Relaxed structures from a DFT study of gaseous AgS; name: silver monosulfide

They can include metastable forms and fragments. An ion may have rearranged or come apart. Learned potentials proposed many of the starting structures.

The neutral form of AgS (1 Ag and 1 S atoms, doublet), relaxed in ωB97X-D3(BJ):
2
pbc="F F F"
Ag -0.157 -0.388 -1.068
S 0.157 0.388 1.068

The cation of AgS (1 Ag and 1 S atoms, charge +1, triplet), relaxed in ωB97X-D3(BJ):
2
pbc="F F F"
Ag -0.147 -0.382 -1.128
S 0.147 0.382 1.128

The anion of AgS (1 Ag and 1 S atoms, charge -1, singlet), relaxed in ωB97X-D3(BJ):
2
pbc="F F F"
Ag -0.14 -0.397 -1.04
S 0.14 0.397 1.04
